Relaxed point defects in Au2Se3O10 (Cmc21)

Each is one defect in a periodic cell, named by the atoms that it adds and removes. Nearby atoms may have rearranged, and its site needn't be the most stable one. Unless it was free, the lattice is the bulk crystal's, which may come from another functional.

Si in place of one Se atom (Au12O60Se17Si), loosely relaxed in r2SCAN+rVV10:
90
Lattice="0 6.2934 -8.2694 8.3689 -3.1467 -8.2694 -8.3689 -3.1467 -8.2694" pbc="T T T"
Se -0.147 -0.831 -23.48
O 1.212 0.167 -23.109
O -0.214 1.448 -20.923
O -2.933 1.632 -20.303
O 1.341 -0.225 -19.355
Se -0.023 0.817 -19.447
O -1.318 -0.31 -19.15
O 3.911 0.337 -18.058
O 0.042 1.778 -18.141
O -4.163 0.308 -18.03
O 0.181 -4.697 -17.832
Se 2.579 -2.821 -17.121
O 0.094 -1.503 -16.612
Au -2.746 0.341 -16.61
Au 2.588 0.395 -16.545
O -2.65 2.305 -16.369
O 2.405 2.358 -16.425
O -2.811 -1.617 -16.309
O 5.459 1.526 -16.302
O -5.6 1.502 -16.181
O 2.934 -1.515 -16.116
O 2.652 -3.949 -15.625
Se -0.078 -0.703 -15.204
O -1.323 0.477 -15.241
O 6.976 3.502 -15.127
O 1.268 0.377 -15.033
O 4.212 -0.164 -14.094
Si 3.115 -3.557 -13.89
O 8.072 1.334 -13.932
O -4.208 2.767 -13.937
O -4.351 -3.421 -13.823
O -0.317 -1.531 -13.844
O -4.008 -0.327 -13.79
O 4.353 2.877 -13.849
Se 5.812 -0.331 -13.454
O 2.375 -2.226 -13.44
Se 2.694 2.712 -13.379
Se -2.563 2.755 -13.375
Se -2.69 -3.53 -13.328
Se -5.656 -0.357 -13.24
O 2.605 -4.669 -12.85
Au 2.732 -0.401 -12.777
O 0.027 1.451 -12.578
Au -5.649 2.844 -12.549
Au 5.688 2.831 -12.35
Au -2.625 -0.315 -12.341
O 5.488 -1.507 -12.217
O 5.838 0.85 -12.203
O 2.501 3.939 -12.191
O -2.507 4.015 -12.206
O -2.562 -2.296 -12.136
O -5.661 0.888 -12.051
O 2.892 1.505 -12.143
O -2.775 1.645 -12.056
O -5.513 -1.55 -11.987
O 1.304 -0.673 -11.385
Se 0.178 0.609 -11.198
O -1.267 -0.282 -10.866
O 4.28 -2.897 -9.832
O 3.989 0.345 -9.781
O 0.503 1.427 -9.838
O -4.495 -2.737 -9.528
O -4.243 0.099 -9.526
Se -2.777 3.563 -9.358
Se -2.781 -2.766 -9.285
Se 2.625 -2.708 -9.348
Se 5.663 0.38 -9.335
Se 2.56 3.509 -9.222
O 0.173 -1.503 -8.467
O -0.04 4.824 -8.43
Au 5.625 -2.819 -8.329
Au -2.642 0.335 -8.32
Au 2.706 0.33 -8.238
O -2.587 2.317 -8.197
O 5.775 -0.844 -8.136
Au -5.743 -2.829 -7.95
O -2.656 -1.619 -7.99
O 2.937 -1.622 -8.037
O 2.539 2.304 -7.996
O -1.083 0.54 -7.11
Se 0.045 -0.76 -7.031
O 1.441 0.197 -6.691
O -3.643 -0.351 -5.81
O -0.223 -1.638 -5.698
Au -2.553 -0.297 -4.171
Au 2.659 -0.357 -4.077
O 0.02 1.529 -4.091
Se 0.04 0.747 -2.67
O 1.273 -0.453 -2.639
O -1.386 -0.208 -2.524

Si in place of one Se atom (Au12O60Se17Si, charge +2), loosely relaxed in r2SCAN+rVV10:
90
Lattice="0 6.2934 -8.2694 8.3689 -3.1467 -8.2694 -8.3689 -3.1467 -8.2694" pbc="T T T"
O -0.699 -0.251 -20.013
Se 0.163 1.073 -19.495
O 1.725 0.488 -19.377
O -0.352 -4.428 -18.132
O 4.078 0.16 -18.053
O -0.272 1.766 -18.122
O -3.873 0.139 -17.891
O 0.115 -1.622 -16.935
Au 2.792 0.141 -16.543
Au -2.57 0.036 -16.4
O 2.918 -1.819 -16.325
O 2.562 2.105 -16.284
O -2.784 -1.909 -16.238
O 5.576 1.293 -16.242
O -5.504 1.363 -16.2
O -2.432 2.032 -16.214
Se 0.221 -1.096 -15.423
O 1.393 0.049 -15.066
O 7.048 3.271 -15.098
O -7.086 3.362 -15.139
O -1.183 -0.357 -14.854
O 0.536 -2.467 -14.385
O -8.298 1.207 -14.066
O -4.176 2.812 -14.14
O 3.971 -3.578 -13.824
O -4.407 -3.262 -13.781
O -3.994 -0.183 -13.845
O 3.852 -0.069 -13.828
O 4.271 3.048 -13.832
Se -2.716 -3.314 -13.496
O 2.749 -4.221 -13.36
Se 5.531 -0.292 -13.443
Se -5.662 -0.064 -13.385
Se -2.575 2.876 -13.409
Se 2.652 3.03 -13.206
Si 1.486 -3.056 -13.149
Au -5.563 3.173 -12.774
Au 5.82 2.944 -12.599
O 0.301 -4.046 -12.517
O 0.04 1.613 -12.484
Au -2.651 -0.198 -12.36
O -2.543 -4.544 -12.273
O 2.217 -1.989 -12.27
Au 2.591 -0.038 -12.258
O 5.807 0.967 -12.293
O -2.472 -2.174 -12.23
O -5.64 1.263 -12.215
O -2.873 4.082 -12.22
O 5.29 -1.418 -12.145
O -5.656 -1.175 -12.06
O -2.797 1.753 -12.105
O 2.662 4.29 -12.03
O 2.925 1.89 -11.925
Se -0.049 0.977 -10.988
O -1.268 -0.244 -10.919
O 1.347 0.011 -10.701
O -3.927 0.047 -9.771
O -4.254 -3.1 -9.695
O 4.28 -3.023 -9.725
O 3.935 0.13 -9.699
O -0.19 1.933 -9.692
Se -5.605 0.196 -9.378
Se 5.619 0.123 -9.312
Se -2.618 3.307 -9.276
Se 2.642 -2.92 -9.174
Se 2.786 3.343 -9.203
Se -2.609 -3.017 -9.149
O 0.018 4.753 -8.584
Au -5.678 -2.986 -8.292
Au 5.679 -3.046 -8.283
O 0 -1.561 -8.308
O -5.858 -1.011 -8.189
Au -2.648 0.096 -8.227
Au 2.647 0.158 -8.164
O 5.713 -1.08 -8.09
O -2.611 2.079 -8.075
O 2.623 2.14 -7.992
O -2.82 -1.86 -7.878
O 2.816 -1.801 -7.871
Se 0.015 5.343 -7.076
Se -0.016 -0.879 -6.833
O -1.385 0.167 -6.685
O 1.308 0.218 -6.675
O -0.015 -1.807 -5.502
O -0.161 1.589 -4.385
Au -2.953 -0.245 -4.148
Au 2.607 -0.028 -4.036
Se -0.205 0.926 -2.907
O -1.443 -0.277 -2.818
O 1.223 -0.014 -2.604

Si in place of one Se atom (Au12O60Se17Si, charge -1, atomic moments summing to 0.8 μB), loosely relaxed in r2SCAN+rVV10:
90
Lattice="0 6.2934 -8.2694 8.3689 -3.1467 -8.2694 -8.3689 -3.1467 -8.2694" pbc="T T T"
Se 0.007 -0.854 -23.571
O 0.003 -1.865 -22.306
Au 2.614 -0.182 -20.578
Si -0.039 0.812 -19.321
O -1.281 -0.281 -19.227
O 1.324 -0.104 -19.101
O -0.176 1.965 -18.203
O -0.032 -4.517 -18.097
O -4.017 0.177 -18.063
O 4.038 0.175 -18.058
O 0.003 -1.573 -16.702
Au -2.651 0.201 -16.594
Au 2.66 0.203 -16.598
O -2.562 2.172 -16.373
O 2.539 2.177 -16.405
O -2.837 -1.751 -16.295
O 2.852 -1.746 -16.283
O -5.516 1.395 -16.273
O 5.526 1.396 -16.27
Se 0.006 -0.869 -15.241
O -1.331 0.212 -15.089
O 1.326 0.235 -15.106
O -7.037 3.373 -15.089
O 7.051 3.377 -15.095
O -4.265 -3.322 -13.877
O 4.27 -3.34 -13.897
O 0.02 -1.781 -13.902
O -4.038 -0.154 -13.865
O 4.012 -0.179 -13.903
O -4.427 2.94 -13.855
O 4.385 2.964 -13.893
Se 2.722 2.891 -13.463
Se 5.686 -0.274 -13.438
Se -5.709 -0.238 -13.388
Se -2.757 2.848 -13.445
Se -2.607 -3.463 -13.334
Se 2.613 -3.437 -13.344
O -0.014 1.469 -12.621
O -0.021 -4.594 -12.416
Au -2.679 -0.223 -12.393
Au 2.674 -0.195 -12.412
Au 5.732 2.921 -12.363
O -2.576 4.087 -12.265
O 2.575 4.118 -12.264
O -2.53 -2.197 -12.175
O 2.554 -2.165 -12.19
O 5.842 0.932 -12.238
O -5.891 0.972 -12.186
O -5.517 -1.392 -12.103
O 5.522 -1.426 -12.147
O -2.858 1.731 -12.112
O 2.839 1.761 -12.143
O -2.889 -4.575 -12.042
O 2.886 -4.531 -12.036
Se -0.006 0.858 -11.118
O -1.32 -0.241 -10.919
O 1.344 -0.192 -10.912
O -4.317 -2.961 -9.771
O 4.341 -2.973 -9.785
O -4.008 0.167 -9.773
O 4.023 0.173 -9.785
O -0.025 1.855 -9.84
Se -2.631 -2.908 -9.315
Se 2.664 -2.887 -9.325
Se -5.68 0.253 -9.302
Se 5.699 0.257 -9.322
Se -2.671 3.404 -9.302
Se 2.691 3.405 -9.306
O 0.032 -1.44 -8.497
O 0.006 4.829 -8.538
Au -5.663 -2.94 -8.286
Au 5.684 -2.939 -8.294
Au -2.66 0.198 -8.287
Au 2.689 0.203 -8.285
O -5.781 -0.965 -8.093
O 5.804 -0.964 -8.115
O -2.571 2.178 -8.101
O 2.579 2.181 -8.103
O -2.782 -1.762 -8.003
O 2.84 -1.756 -8.01
Se 0.018 -0.841 -6.99
O -1.315 0.242 -6.802
O 1.358 0.232 -6.784
O 0.005 -1.835 -5.713
O 0.006 1.5 -4.35
Au -2.71 -0.233 -4.18
Au 2.717 -0.202 -4.156
Se -0.005 0.827 -2.871
O -1.321 -0.277 -2.728
O 1.339 -0.237 -2.694

Si in place of one Se atom (Au12O60Se17Si, charge +1, atomic moments summing to 0.9 μB), loosely relaxed in r2SCAN+rVV10:
90
Lattice="0 6.2934 -8.2694 8.3689 -3.1467 -8.2694 -8.3689 -3.1467 -8.2694" pbc="T T T"
Se 0.002 -0.813 -23.492
O 0.005 -1.739 -22.162
O -1.426 -0.448 -19.083
O 1.426 -0.45 -19.086
O 0 1.862 -19.126
Si 0.001 -0.034 -18.547
O 0 -4.475 -18.094
O -4.136 0.223 -18.068
O 4.136 0.223 -18.066
O 0.004 1.532 -17.783
O 0 -1.07 -17.113
Au -2.786 0.258 -16.605
Au 2.787 0.257 -16.601
O -2.778 -1.708 -16.35
O 2.774 -1.708 -16.353
O -2.683 2.228 -16.404
O 2.692 2.227 -16.391
O -5.58 1.447 -16.262
O 5.58 1.446 -16.257
Se -0.001 -0.678 -15.445
O -1.326 0.336 -15.186
O 1.324 0.335 -15.185
O -7.052 3.44 -15.064
O 7.052 3.436 -15.06
O -0.003 -1.99 -14.522
O -4.013 -0.25 -13.964
O 4.013 -0.249 -13.96
O -4.443 2.986 -13.884
O 4.443 2.983 -13.883
Se -2.653 -3.45 -13.487
Se 2.654 -3.45 -13.485
Se -5.675 -0.295 -13.442
Se 5.675 -0.295 -13.439
Se -2.761 2.889 -13.448
Se 2.761 2.887 -13.446
O 0 1.399 -12.704
Au -2.68 -0.239 -12.466
Au 2.677 -0.238 -12.464
Au -5.763 2.889 -12.388
Au 5.762 2.888 -12.386
O -2.5 -2.21 -12.305
O 2.497 -2.209 -12.304
O -2.548 -4.579 -12.167
O 2.553 -4.578 -12.164
O -5.689 0.914 -12.223
O 5.687 0.913 -12.219
O -2.858 1.713 -12.18
O 2.858 1.714 -12.175
O -2.611 4.07 -12.205
O 2.61 4.071 -12.205
O -5.51 -1.438 -12.148
O 5.51 -1.439 -12.147
Se -0.001 0.83 -11.182
O -1.334 -0.247 -10.978
O 1.334 -0.245 -10.974
O -0.003 1.847 -9.92
O -4.404 -2.89 -9.806
O 4.402 -2.89 -9.801
O -3.956 0.249 -9.791
O 3.957 0.245 -9.79
Se -5.635 0.267 -9.377
Se 5.636 0.269 -9.374
Se -2.743 -2.824 -9.327
Se 2.742 -2.827 -9.317
Se -2.57 3.453 -9.276
Se 2.57 3.452 -9.279
O 0.001 -1.494 -8.45
O 0 4.799 -8.427
Au -5.721 -2.888 -8.291
Au 5.723 -2.889 -8.288
Au -2.638 0.249 -8.282
Au 2.641 0.25 -8.28
O -5.761 -0.913 -8.129
O 5.768 -0.913 -8.128
O -2.499 2.223 -8.08
O 2.504 2.224 -8.08
O -2.864 -1.702 -8.015
O 2.863 -1.702 -8.01
Se 0 -0.858 -6.954
O -1.333 0.227 -6.769
O 1.33 0.233 -6.771
O 0.003 -1.828 -5.658
O -4.032 -0.296 -5.604
O 4.032 -0.297 -5.604
O -0.001 1.478 -4.341
Au -2.688 -0.251 -4.126
Au 2.686 -0.25 -4.128
Se 0 0.839 -2.849
O -1.328 -0.249 -2.657
O 1.329 -0.248 -2.657

P in place of one Se atom (Au12O60PSe17, charge -1), loosely relaxed in r2SCAN+rVV10:
90
Lattice="0 6.2934 -8.2694 8.3689 -3.1467 -8.2694 -8.3689 -3.1467 -8.2694" pbc="T T T"
Se 0 -0.857 -23.585
O 0.001 -1.869 -22.321
O -0.009 1.475 -20.692
Au -2.566 -0.172 -20.615
Au 2.56 -0.169 -20.62
P -0.006 0.877 -19.315
O -1.257 -0.121 -19.14
O 1.254 -0.11 -19.14
O -0.001 -4.487 -18.115
O -4.005 0.163 -18.056
O 4.007 0.163 -18.058
O -0.009 1.762 -18.1
O 0.004 -1.63 -16.677
Au -2.646 0.179 -16.58
Au 2.65 0.179 -16.581
O -2.577 2.151 -16.358
O 2.578 2.151 -16.359
O -2.842 -1.772 -16.284
O 2.846 -1.771 -16.285
O -5.528 1.374 -16.283
O 5.527 1.373 -16.282
Se 0.003 -0.902 -15.229
O -1.329 0.184 -15.077
O 1.335 0.184 -15.075
O -7.042 3.371 -15.116
O 7.041 3.37 -15.116
O -4.276 -3.296 -13.887
O 4.281 -3.299 -13.89
O 0.002 -1.804 -13.881
O -4.056 -0.123 -13.87
O 4.059 -0.121 -13.869
O -4.45 2.974 -13.868
O 4.448 2.975 -13.868
Se -2.78 2.897 -13.453
Se 2.779 2.898 -13.453
Se 2.621 -3.409 -13.354
Se -5.728 -0.229 -13.401
Se 5.731 -0.229 -13.402
Se -2.617 -3.412 -13.348
O 0 1.514 -12.63
Au -2.691 -0.175 -12.403
Au 2.694 -0.172 -12.403
O -2.605 4.13 -12.264
O 2.599 4.132 -12.267
O -2.55 -2.147 -12.187
O 2.556 -2.144 -12.193
O -5.928 0.982 -12.205
O 5.929 0.979 -12.204
O -2.871 -4.518 -12.051
O 2.863 -4.515 -12.055
O -5.533 -1.378 -12.111
O 5.538 -1.381 -12.114
O -2.873 1.778 -12.123
O 2.874 1.781 -12.12
Se 0.001 0.893 -11.133
O -1.33 -0.184 -10.929
O 1.331 -0.185 -10.931
O -4.31 -2.994 -9.786
O 4.311 -2.994 -9.787
O -4.017 0.158 -9.79
O 4.018 0.161 -9.79
O 0.002 1.88 -9.846
Se -2.634 -2.937 -9.306
Se 2.636 -2.937 -9.309
Se -5.687 0.237 -9.312
Se 5.689 0.238 -9.312
Se -2.695 3.383 -9.316
Se 2.697 3.382 -9.315
O 0 -1.478 -8.503
O 0 4.821 -8.55
Au -5.666 -2.961 -8.305
Au 5.667 -2.961 -8.305
Au -2.675 0.18 -8.299
Au 2.676 0.182 -8.299
O -5.774 -0.987 -8.11
O 5.776 -0.988 -8.112
O -2.581 2.158 -8.115
O 2.587 2.159 -8.11
O -2.808 -1.779 -8.012
O 2.807 -1.779 -8.016
Se 0 -0.867 -6.999
O -1.333 0.215 -6.81
O 1.334 0.215 -6.81
O -0.001 -1.852 -5.715
O 0.001 1.492 -4.364
Au -2.71 -0.191 -4.163
Au 2.713 -0.188 -4.163
Se 0 0.838 -2.875
O -1.329 -0.245 -2.706
O 1.332 -0.243 -2.705

P in place of one Se atom (Au12O60PSe17, charge +1, atomic moments summing to 1.8 μB), loosely relaxed in r2SCAN+rVV10:
90
Lattice="0 6.2934 -8.2694 8.3689 -3.1467 -8.2694 -8.3689 -3.1467 -8.2694" pbc="T T T"
Au 2.638 -0.138 -20.599
O -0.868 -0.387 -19.916
P -0.005 0.687 -19.255
O 1.372 0.008 -19.044
O -0.019 -4.391 -18.126
O -3.963 0.192 -18.059
O 4.021 0.148 -18.013
O -0.598 1.195 -17.946
O 0.007 -1.532 -16.747
Au -2.66 0.178 -16.538
Au 2.683 0.177 -16.52
O 2.502 2.154 -16.392
O -2.813 -1.783 -16.312
O -5.521 1.36 -16.278
O 5.56 1.37 -16.26
O -2.651 2.149 -16.263
O 2.853 -1.778 -16.205
Se 0.006 -0.903 -15.248
O 1.309 0.209 -15.06
O 7.088 3.363 -15.131
O -1.356 0.131 -15.017
O -7.027 3.265 -15.037
O 0.04 -1.899 -13.966
O -4.338 -3.323 -13.887
O 4.344 -3.335 -13.905
O 3.977 -0.191 -13.945
O -4.038 -0.099 -13.851
O 4.298 3.021 -13.944
O -4.415 2.963 -13.826
Se 2.673 -3.333 -13.454
Se -2.641 -3.242 -13.547
Se 5.653 -0.244 -13.498
Se -5.713 -0.181 -13.391
Se -2.725 2.914 -13.376
Se 2.65 2.969 -13.399
O -0.036 1.522 -12.594
Au 5.798 2.959 -12.637
O -2.487 -4.521 -12.367
Au -2.692 -0.159 -12.363
Au 2.659 -0.153 -12.431
O 5.669 1.016 -12.318
O -2.604 -2.14 -12.231
O 2.603 -2.126 -12.243
O 5.548 -1.351 -12.165
O -5.838 1.038 -12.164
O -2.627 4.154 -12.196
O 2.668 4.179 -12.174
O 2.786 -4.48 -12.131
O -5.537 -1.329 -12.106
O -2.859 1.791 -12.059
O 2.814 1.803 -12.132
O 0.154 -4.324 -11.798
Se -0.008 0.889 -11.099
O -1.331 -0.209 -10.901
O 1.337 -0.18 -10.928
O 4.343 -3.02 -9.779
O 4.017 0.155 -9.806
O -0.004 1.859 -9.801
O -4.327 -2.965 -9.738
O -4.019 0.146 -9.721
Se 2.676 -2.91 -9.313
Se 5.687 0.222 -9.348
Se -2.675 3.368 -9.289
Se 2.725 3.375 -9.318
Se -2.673 -2.927 -9.21
Se -5.682 0.229 -9.239
O 0.026 4.816 -8.595
O -0.002 -1.542 -8.423
Au -5.681 -2.975 -8.256
Au 5.707 -2.973 -8.312
Au 2.691 0.181 -8.302
Au -2.661 0.177 -8.245
O 5.79 -0.995 -8.141
O -2.556 2.153 -8.082
O 2.642 2.155 -8.111
O 2.841 -1.776 -8.014
O -5.804 -1.002 -8.044
O -2.837 -1.774 -7.926
Se 0.001 5.363 -7.068
Se 0.026 -0.864 -6.948
O -1.308 0.218 -6.772
O 1.361 0.221 -6.807
O -0.068 4.317 -5.833
O 0.042 -1.796 -5.622
O 0.025 1.522 -4.374
Au -2.679 -0.167 -4.15
Au 2.707 -0.146 -4.114
Se 0.006 0.913 -2.87
O -1.32 -0.182 -2.686
O 1.352 -0.154 -2.648

P in place of one Se atom (Au12O60PSe17, atomic moments summing to 0.9 μB), loosely relaxed in r2SCAN+rVV10:
90
Lattice="0 6.2934 -8.2694 8.3689 -3.1467 -8.2694 -8.3689 -3.1467 -8.2694" pbc="T T T"
Se 0.003 -0.87 -23.542
O -0.009 -1.869 -22.267
Au 2.671 -0.172 -20.617
O 0.059 1.585 -20.613
O -1.102 -0.39 -19.461
P 0.005 0.692 -19.397
O 1.338 -0.076 -19.114
O -0.287 1.692 -18.271
O -0.018 -4.472 -18.079
O -3.996 0.187 -18.045
O 4.031 0.179 -18.029
O 0 -1.504 -16.729
Au -2.67 0.212 -16.546
Au 2.681 0.204 -16.549
O 2.539 2.181 -16.39
O -2.83 -1.745 -16.271
O -5.531 1.395 -16.265
O 5.541 1.401 -16.256
O -2.574 2.186 -16.347
O 2.841 -1.749 -16.239
Se 0.008 -0.861 -15.24
O -1.328 0.22 -15.061
O 1.329 0.236 -15.072
O 7.054 3.377 -15.068
O -7.037 3.358 -15.049
O -4.346 -3.312 -13.89
O 4.358 -3.312 -13.913
O 0.018 -1.821 -13.937
O 4.008 -0.184 -13.916
O -4.039 -0.135 -13.858
O -4.375 2.95 -13.856
O 4.339 2.985 -13.899
Se -2.676 -3.392 -13.421
Se 2.696 -3.395 -13.416
Se 5.679 -0.271 -13.449
Se -5.709 -0.224 -13.388
Se -2.698 2.87 -13.411
Se 2.675 2.915 -13.424
O -0.003 1.485 -12.607
Au 5.735 2.928 -12.456
Au -2.683 -0.202 -12.384
Au 2.675 -0.184 -12.421
O 5.775 0.952 -12.253
O -2.587 -2.182 -12.203
O 2.579 -2.158 -12.229
O -5.865 0.997 -12.185
O -2.55 4.11 -12.234
O 2.575 4.135 -12.216
O -2.79 -4.554 -12.141
O 2.897 -4.513 -12.104
O -5.535 -1.369 -12.097
O 5.531 -1.404 -12.142
O -2.828 1.753 -12.087
O 2.836 1.772 -12.128
Se 0.001 0.855 -11.113
O -1.315 -0.246 -10.923
O 1.349 -0.204 -10.919
O -4.347 -2.959 -9.754
O 4.365 -2.973 -9.771
O -4.024 0.182 -9.752
O 4.03 0.183 -9.774
O -0.014 1.835 -9.822
Se -2.678 -2.886 -9.28
Se 2.694 -2.884 -9.312
Se -5.69 0.257 -9.269
Se 5.698 0.261 -9.302
Se -2.67 3.41 -9.291
Se 2.703 3.399 -9.297
O 0.009 -1.481 -8.482
O 0.004 4.821 -8.51
Au -5.687 -2.939 -8.263
Au 5.701 -2.935 -8.277
Au -2.667 0.209 -8.276
Au 2.688 0.206 -8.284
O -5.788 -0.965 -8.064
O 5.802 -0.96 -8.098
O -2.557 2.185 -8.093
O 2.593 2.181 -8.09
O 2.845 -1.753 -8.005
O -2.829 -1.746 -7.979
Se 0.012 -0.85 -6.987
O -1.316 0.237 -6.799
O 1.344 0.231 -6.799
O 0.009 -1.832 -5.699
O 0.007 1.503 -4.327
Au -2.662 -0.208 -4.16
Au 2.678 -0.181 -4.133
Se 0.002 0.857 -2.841
O -1.322 -0.235 -2.673
O 1.341 -0.213 -2.645

Ru in place of one Se atom (Au12O60RuSe17, charge -4), loosely relaxed in r2SCAN+rVV10:
90
Lattice="0 6.2934 -8.2694 8.3689 -3.1467 -8.2694 -8.3689 -3.1467 -8.2694" pbc="T T T"
Se 0.015 -0.798 -23.444
O 0.002 -1.896 -22.252
O 0.091 1.122 -20.872
O -1.442 -0.309 -19.069
Ru 0.013 0.711 -19.146
O 1.456 -0.31 -19.007
O 0.015 2.144 -18.198
O 0.008 -4.476 -18.082
O -4.093 0.205 -18.067
O 4.098 0.223 -18.042
O -0.014 -1.443 -16.723
Au -2.723 0.259 -16.559
Au 2.722 0.253 -16.534
O -2.393 2.235 -16.512
O 2.395 2.234 -16.484
O -2.914 -1.707 -16.248
O 2.894 -1.726 -16.239
O -5.479 1.415 -16.219
O 5.53 1.423 -16.214
Se -0.014 -0.814 -15.22
O -1.326 0.272 -15.059
O 1.318 0.24 -15.032
O -7.016 3.402 -14.972
O 7.064 3.428 -14.978
O -0.041 -1.847 -13.97
O -4.162 3.013 -14.037
O 4.194 2.992 -14.032
O -4.353 -3.366 -13.898
O 4.323 -3.373 -13.879
O -4.056 -0.221 -13.911
O 4.048 -0.24 -13.914
Se -2.571 2.826 -13.511
Se 2.595 2.83 -13.504
Se 2.659 -3.506 -13.382
Se -2.679 -3.447 -13.427
Se -5.722 -0.355 -13.415
Se 5.703 -0.375 -13.399
O -0.007 1.473 -12.622
Au -2.7 -0.213 -12.426
Au 2.679 -0.236 -12.43
Au -5.608 2.882 -12.401
Au 5.631 2.885 -12.43
O -2.527 -2.183 -12.275
O 2.452 -2.213 -12.276
O -5.91 0.873 -12.28
O 5.877 0.868 -12.274
O -2.354 4.055 -12.321
O 2.427 4.055 -12.295
O -2.874 1.738 -12.163
O 2.863 1.727 -12.174
O 2.874 -4.561 -12.052
O -2.792 -4.538 -12.12
O -5.499 -1.473 -12.098
O 5.455 -1.482 -12.078
Se -0.008 0.852 -11.12
O -1.337 -0.217 -10.929
O 1.309 -0.222 -10.923
O -0.014 1.88 -9.867
O -4.331 -2.961 -9.789
O 4.329 -2.956 -9.758
O -4.049 0.199 -9.788
O 4.04 0.189 -9.786
Se -2.668 -2.798 -9.364
Se 2.669 -2.794 -9.327
Se -5.703 0.323 -9.286
Se 5.692 0.325 -9.284
Se -2.625 3.484 -9.272
Se 2.633 3.497 -9.288
O 0.007 -1.361 -8.508
O 0.018 4.914 -8.429
Au -2.687 0.252 -8.282
Au 2.681 0.254 -8.282
Au -5.668 -2.906 -8.239
Au 5.687 -2.896 -8.229
O 2.445 2.233 -8.157
O -5.881 -0.919 -8.131
O 5.866 -0.9 -8.109
O -2.474 2.228 -8.121
O -2.847 -1.718 -8.024
O 2.857 -1.711 -7.982
Se 0.005 -0.789 -6.987
O -1.329 0.259 -6.758
O 1.319 0.288 -6.767
O 0.027 -1.855 -5.767
O -0.019 1.429 -4.3
Au -2.691 -0.283 -4.119
Au 2.675 -0.277 -4.131
Se -0.009 0.796 -2.801
O -1.335 -0.269 -2.604
O 1.313 -0.287 -2.633

Ru in place of one Se atom (Au12O60RuSe17, charge -2), loosely relaxed in r2SCAN+rVV10:
90
Lattice="0 6.2934 -8.2694 8.3689 -3.1467 -8.2694 -8.3689 -3.1467 -8.2694" pbc="T T T"
Au -2.688 -0.166 -20.544
O 0.908 -0.459 -19.871
Ru 0.104 1.09 -19.47
O -1.481 0.3 -18.982
O 0.03 -4.492 -18.079
O 4.038 0.223 -18.078
O -4.059 0.122 -18.025
O 0.691 1.703 -17.961
O 0.012 -1.433 -16.778
Au -2.679 0.202 -16.552
Au 2.72 0.218 -16.558
O -2.462 2.182 -16.483
O 2.829 -1.755 -16.324
O -5.512 1.39 -16.258
O 5.568 1.369 -16.271
O 2.734 2.195 -16.282
O -2.838 -1.749 -16.199
Se 0.021 -0.811 -15.275
Se -8.326 2.231 -15.28
O -1.277 0.304 -15.106
O -7.06 3.39 -15.094
O 1.381 0.213 -15.046
O 7.067 3.253 -14.972
O -8.226 1.168 -14.063
O -0.028 -1.816 -14.004
O -4.197 2.963 -14.021
O -4.376 -3.294 -13.94
O -3.97 -0.264 -13.949
O 4.355 2.907 -13.87
O 4.267 -3.383 -13.826
O 4.091 -0.149 -13.776
Se 2.58 -3.303 -13.464
Se -5.635 -0.363 -13.454
Se -2.723 -3.449 -13.392
Se 2.701 2.781 -13.429
Se -2.597 2.898 -13.446
Se 5.768 -0.249 -13.301
O 0.064 1.439 -12.614
Au -5.748 2.849 -12.636
O -0.4 -4.13 -12.437
Au -2.646 -0.215 -12.445
O 2.392 -4.584 -12.304
O -2.557 -2.177 -12.251
Au 2.73 -0.203 -12.297
O -5.684 0.872 -12.292
O 2.411 4.063 -12.331
O 2.549 -2.183 -12.163
O -2.796 1.737 -12.16
O -2.614 4.091 -12.201
O -3.1 -4.498 -12.081
O -5.492 -1.473 -12.126
O 5.985 0.979 -12.13
O 5.55 -1.392 -12.019
O 2.9 1.752 -12.029
Se 0.011 0.85 -11.102
O -1.314 -0.233 -10.932
O 1.339 -0.211 -10.835
O -0.04 1.881 -9.853
O -4.352 -3.005 -9.815
O -4.032 0.176 -9.83
O 4.391 -2.902 -9.724
O 4.063 0.141 -9.699
Se -2.682 -2.881 -9.385
Se -5.698 0.259 -9.353
Se -2.662 3.405 -9.325
Se 2.65 3.413 -9.295
Se 2.733 -2.872 -9.21
Se 5.728 0.253 -9.222
O 0.006 -1.501 -8.463
O 0.022 4.812 -8.532
Au -5.678 -2.942 -8.299
Au -2.701 0.199 -8.321
Au 5.731 -2.954 -8.223
Au 2.677 0.206 -8.233
O -2.847 -1.767 -8.068
O -5.802 -0.958 -8.15
O -2.592 2.173 -8.131
O 2.477 2.186 -8.114
O 5.894 -0.968 -8.03
O 2.868 -1.744 -7.897
Se -0.034 -0.853 -6.973
O -1.371 0.216 -6.807
O 1.277 0.244 -6.78
O -0.049 -1.839 -5.689
O -0.011 1.448 -4.312
Au 2.652 -0.261 -4.178
Au -2.728 -0.222 -4.077
Se 0 0.803 -2.82
O 1.321 -0.285 -2.659
O -1.329 -0.263 -2.614
